Relaxed structures: I4/mmm TiGa3(112) on C2/m Pt3Si(11-1)

2 cells of TiGa3(112) on 2 of Pt3Si(11-1), with [1-10] along [1-10]; the film is strained by +3.5% and −4.6% in the plane and +0.8% along its normal. The learned potential PET-MAD placed the film on the substrate, for up to three pairs of terminations. DFT then relaxed up to 6 Å on each side of the interface, with the rest of the substrate held and the rest of the film rigid, and the same atoms of each slab alone.

The interface (36 Ga, 36 Pt, 12 Si and 12 Ti atoms), relaxed in r2SCAN+rVV10:
96
Lattice="5.4894 0 0 -0.1207 9.7327 0 0 0 38.4" pbc="T T F"
Pt 2.304 0.436 6.647
Pt 4.988 5.303 6.647
Si 1.186 2.482 6.913
Pt 2.299 4.627 6.867
Si 3.87 7.348 6.913
Pt 4.983 9.493 6.867
Pt 4.258 2.485 7.103
Pt 1.454 7.351 7.103
Si 3.747 4.311 8.715
Si 0.942 9.178 8.715
Pt 0.596 3.842 8.88
Pt 3.281 8.709 8.88
Pt 2.306 1.595 9.05
Pt 4.991 6.461 9.05
Pt 5.016 1.266 9.553
Pt 2.21 6.133 9.553
Pt 2.727 3.638 10.795
Pt -0.078 8.504 10.795
Pt 5.387 3.337 11.412
Pt 2.581 8.203 11.412
Si 3.914 0.581 11.489
Si 1.109 5.447 11.489
Pt 1.542 1.043 11.604
Pt 4.226 5.91 11.604
Pt 3.599 2.229 13.233
Pt 0.794 7.096 13.233
Si 1.226 2.692 13.347
Si 3.91 7.558 13.347
Pt 2.456 4.813 13.374
Pt 5.129 9.671 13.407
Pt 5.122 4.495 13.992
Pt 2.32 9.368 13.991
Pt 0.131 1.963 15.314
Pt 2.782 6.856 15.314
Pt 2.827 1.584 15.849
Pt -0.011 6.505 15.78
Pt 1.805 4.202 15.881
Si 4.14 3.783 16.032
Si 1.316 8.743 16.035
Pt 4.451 9.106 15.977
Si 1.129 5.606 17.664
Pt 0.772 0.776 17.873
Si 3.874 0.759 17.896
Pt 3.494 5.66 17.899
Pt 0.087 3.501 17.994
Pt 2.728 8.343 18.034
Pt 2.85 2.916 18.24
Pt 0.018 7.64 18.233
Ga 1.62 1.935 20.13
Ga 1.63 6.956 20.116
Ga 0.168 9.353 20.218
Ti 4.432 2.027 20.264
Ga 3.023 4.495 20.252
Ti 4.302 6.862 20.323
Ga 0.219 4.459 20.384
Ga 3.05 9.362 20.382
Ti 1.643 5.573 22.426
Ti 1.713 0.688 22.469
Ga 3.037 3.115 22.537
Ga 0.271 7.995 22.533
Ga 4.467 0.729 22.593
Ga 0.359 3.103 22.553
Ga 4.379 5.564 22.6
Ga 2.975 7.993 22.583
Ga 0.326 1.78 24.831
Ga 3.093 1.784 24.818
Ga 1.666 4.242 24.798
Ti 4.409 4.213 24.831
Ga 0.257 6.649 24.819
Ga 3.026 6.647 24.832
Ga 1.618 9.102 24.808
Ti 4.369 9.081 24.833
Ga 0.367 0.443 27.095
Ga 3.08 0.442 27.099
Ti 1.688 2.875 27.095
Ga 4.432 2.881 27.099
Ga 0.306 5.31 27.095
Ga 3.02 5.308 27.099
Ti 1.628 7.741 27.095
Ga 4.372 7.748 27.099
Ga 1.711 1.581 29.338
Ga 1.651 6.447 29.338
Ti 4.452 1.512 29.406
Ga 0.284 3.96 29.386
Ga 3.075 3.961 29.386
Ti 4.392 6.378 29.406
Ga 0.224 8.826 29.386
Ga 3.015 8.827 29.386
Ti 1.739 0.206 31.521
Ti 1.679 5.073 31.521
Ga 0.397 2.573 31.659
Ga 3.005 2.582 31.677
Ga 0.337 7.44 31.659
Ga 2.944 7.448 31.677
Ga 4.489 0.012 31.781
Ga 4.428 4.878 31.781

The strained slab of I4/mmm TiGa3(112) alone (36 Ga and 12 Ti atoms), relaxed in r2SCAN+rVV10:
48
Lattice="5.4894 0 0 -0.1207 9.7327 0 0 0 25.6" pbc="T T F"
Ga 1.684 2.1 6.888
Ga 1.623 6.971 6.89
Ga 0.217 4.42 7.069
Ga 3.101 4.413 7.06
Ga 0.156 9.288 7.068
Ga 3.041 9.281 7.059
Ti 4.432 1.956 7.205
Ti 4.371 6.822 7.207
Ti 1.713 0.618 9.306
Ga 0.331 3.034 9.349
Ti 1.653 5.485 9.304
Ga 0.27 7.902 9.35
Ga 4.46 0.547 9.394
Ga 3.037 3.037 9.355
Ga 4.399 5.413 9.394
Ga 2.977 7.904 9.355
Ga 1.669 4.159 11.64
Ga 1.609 9.025 11.641
Ga 0.311 1.717 11.657
Ga 3.089 1.717 11.652
Ti 4.415 4.149 11.681
Ga 0.251 6.583 11.657
Ga 3.029 6.583 11.651
Ti 4.354 9.015 11.68
Ga 0.364 0.381 13.936
Ga 3.078 0.38 13.941
Ti 1.686 2.812 13.936
Ga 4.43 2.819 13.941
Ga 0.304 5.247 13.936
Ga 3.018 5.246 13.941
Ti 1.626 7.679 13.936
Ga 4.37 7.686 13.941
Ti 4.45 1.45 16.248
Ga 1.709 1.518 16.179
Ga 0.282 3.897 16.227
Ga 3.073 3.898 16.227
Ti 4.389 6.316 16.248
Ga 1.648 6.385 16.179
Ga 0.222 8.764 16.227
Ga 3.013 8.765 16.227
Ti 1.737 0.144 18.362
Ti 1.677 5.011 18.362
Ga 0.395 2.511 18.5
Ga 3.002 2.519 18.518
Ga 0.335 7.377 18.5
Ga 2.942 7.386 18.518
Ga 4.426 4.816 18.622
Ga 4.366 9.682 18.622

The interface (36 Ga, 36 Pt, 12 Si and 12 Ti atoms), relaxed in r2SCAN+rVV10:
96
Lattice="5.4894 0 0 -0.1207 9.7327 0 0 0 38.4" pbc="T T F"
Pt 0.743 0.55 6.672
Pt 3.427 5.416 6.672
Si 3.998 1.022 6.805
Si 1.193 5.888 6.805
Pt 5.319 3.171 6.995
Pt 2.514 8.038 6.995
Pt 2.534 2.888 7.145
Pt 5.218 7.754 7.145
Pt 2.672 0.453 8.671
Pt 5.357 5.32 8.671
Si 1.076 2.346 8.992
Si 3.76 7.213 8.992
Pt 5.412 0.145 9.226
Pt 2.607 5.011 9.226
Pt 4.169 2.687 9.487
Pt 1.364 7.553 9.487
Pt 0.76 3.845 10.929
Pt 3.444 8.712 10.929
Pt 2.315 1.568 11.181
Si 3.87 4.335 11.179
Pt 4.999 6.434 11.181
Si 1.065 9.202 11.179
Pt 5.026 1.307 11.75
Pt 2.221 6.173 11.75
Pt 2.685 3.602 13.036
Pt 5.369 8.469 13.036
Pt 5.385 3.318 13.487
Si 3.891 0.582 13.642
Pt 2.586 8.178 13.578
Pt 1.576 1.076 13.738
Si 1.121 5.443 13.699
Pt 4.277 5.936 13.737
Pt 3.345 2.45 15.52
Pt 5.218 0.252 15.578
Pt 0.528 7.245 15.586
Pt 2.546 5.246 15.72
Si 3.66 7.361 15.722
Si 0.959 2.281 15.803
Pt 5.404 4.406 15.886
Pt 2.371 9.334 16.027
Si 3.706 3.913 17.517
Pt 4.359 8.784 17.926
Pt 2.141 1.52 17.983
Pt 4.897 1.911 17.991
Pt 4.909 6.001 18.044
Si 1.182 8.944 18.034
Pt 1.435 4.144 18.135
Pt 2.162 6.807 18.071
Ga 3.514 0.526 19.92
Ga 3.424 5.468 20.02
Ti 0.724 0.608 20.199
Ga 4.804 7.89 20.243
Ga 2.088 3.013 20.29
Ga 4.91 3.053 20.273
Ti 0.716 5.507 20.26
Ga 1.959 7.964 20.342
Ti 3.481 4.176 22.365
Ti 3.392 9.045 22.396
Ga 2.148 1.705 22.502
Ga 4.827 1.713 22.486
Ga 0.739 4.166 22.523
Ga 2.089 6.595 22.516
Ga 4.775 6.593 22.508
Ga 0.631 9.074 22.528
Ga 3.487 2.864 24.743
Ga 3.412 7.727 24.748
Ga 2.125 0.393 24.78
Ga 4.895 0.399 24.766
Ti 0.743 2.827 24.764
Ga 2.059 5.262 24.778
Ga 4.837 5.26 24.766
Ti 0.666 7.696 24.766
Ga 0.752 1.498 27.041
Ti 3.497 1.492 27.037
Ga 2.115 3.926 27.037
Ga 4.829 3.925 27.042
Ga 0.692 6.365 27.041
Ti 3.437 6.358 27.037
Ga 2.055 8.793 27.037
Ga 4.769 8.791 27.042
Ti 0.771 0.129 29.349
Ga 3.52 0.198 29.28
Ga 2.093 2.576 29.328
Ga 4.884 2.577 29.328
Ti 0.711 4.995 29.349
Ga 3.459 5.064 29.28
Ga 2.033 7.443 29.328
Ga 4.824 7.444 29.328
Ti 3.488 3.69 31.463
Ti 3.427 8.556 31.463
Ga 2.206 1.19 31.602
Ga 4.814 1.198 31.619
Ga 2.146 6.056 31.602
Ga 4.753 6.065 31.619
Ga 0.748 3.495 31.723
Ga 0.687 8.361 31.723
